Relaxed crystal structures

La4Cu5Sb8 (P4mm), relaxed in r2SCAN:
{"group": "P4mm", "cell": {"a": 4.421, "c": 21.077}, "sites": [["La", "1a", 0, 0, 0], ["La", "1a", 0, 0, 0.4885], ["La", "1b", 0.5, 0.5, 0.2434], ["La", "1b", 0.5, 0.5, 0.7415], ["Cu", "1a", 0, 0, 0.8017], ["Cu", "2c", 0.5, 0, 0.1197], ["Cu", "2c", 0.5, 0, 0.615], ["Sb", "1a", 0, 0, 0.1906], ["Sb", "1a", 0, 0, 0.683], ["Sb", "1b", 0.5, 0.5, 0.0475], ["Sb", "1b", 0.5, 0.5, 0.5439], ["Sb", "2c", 0.5, 0, 0.3666], ["Sb", "2c", 0.5, 0, 0.8722]]}

NbCo2B (P21/c), relaxed in r2SCAN:
{"group": "P2_1/c", "cell": {"a": 4.594, "b": 6.402, "c": 6.249, "beta": 110.29}, "sites": [["Nb", "4e", 0.1176, 0.2332, 0.0288], ["Co", "4e", 0.2845, 0.5565, 0.8466], ["Co", "4e", 0.3052, 0.5556, 0.3008], ["B", "4e", 0.4481, 0.7236, 0.6136]]}

NbCo2B (Pnma), relaxed in r2SCAN:
{"group": "Pnma", "cell": {"a": 5.863, "b": 6.317, "c": 4.588}, "sites": [["Nb", "4c", 0.0252, 0.25, 0.885], ["Co", "8d", 0.1766, 0.0537, 0.3788], ["B", "4c", 0.8884, 0.25, 0.3862]]}

NbCo2B (P21/c), relaxed in PBEsol:
{"group": "P2_1/c", "cell": {"a": 4.558, "b": 6.307, "c": 6.205, "beta": 110.29}, "sites": [["Nb", "4e", 0.1281, 0.2331, 0.0319], ["Co", "4e", 0.2767, 0.5581, 0.8448], ["Co", "4e", 0.3017, 0.5542, 0.2995], ["B", "4e", 0.4373, 0.7208, 0.6115]]}

Ca2NiSi (Pnma), relaxed in r2SCAN:
{"group": "Pnma", "cell": {"a": 9.268, "b": 4.306, "c": 9.388}, "sites": [["Ca", "4c", 0.8865, 0.25, 0.61], ["Ca", "4c", 0.9187, 0.25, 0.1372], ["Ni", "4c", 0.22, 0.25, 0.1347], ["Si", "4c", 0.2258, 0.25, 0.6199]]}

Ca2NiSi (P-3m1), no spin, relaxed in r2SCAN:
{"group": "P-3m1", "cell": {"a": 4.973, "c": 4.375}, "sites": [["Ca", "2d", "1/3", "2/3", 0.2354], ["Ni", "1a", 0, 0, 0], ["Si", "1b", 0, 0, 0.5]]}

Ti5In2Sb (I4/mmm), relaxed in r2SCAN:
{"group": "I4/mmm", "cell": {"a": 4.168, "c": 16.857}, "sites": [["Ti", "2a", 0, 0, 0], ["Ti", "8g", 0, 0.5, 0.1199], ["In", "4e", 0, 0, 0.2486], ["Sb", "2b", 0, 0, 0.5]]}

Ti5In2Sb (I4/mcm), relaxed in r2SCAN:
{"group": "I4/mcm", "cell": {"a": 10.593, "c": 5.475}, "sites": [["Ti", "4b", 0, 0.5, 0.25], ["Ti", "16k", 0.0769, 0.2323, 0], ["Sb", "4a", 0, 0, 0.25], ["In", "8h", 0.1652, 0.6652, 0]]}

Tm3Pd4Ge4 (Immm), relaxed in r2SCAN:
{"group": "Immm", "cell": {"a": 4.115, "b": 7.029, "c": 13.781}, "sites": [["Tm", "2a", 0, 0, 0], ["Tm", "4j", 0.5, 0, 0.3739], ["Pd", "8l", 0, 0.2986, 0.3246], ["Ge", "4h", 0, 0.1875, 0.5], ["Ge", "4i", 0, 0, 0.2182]]}
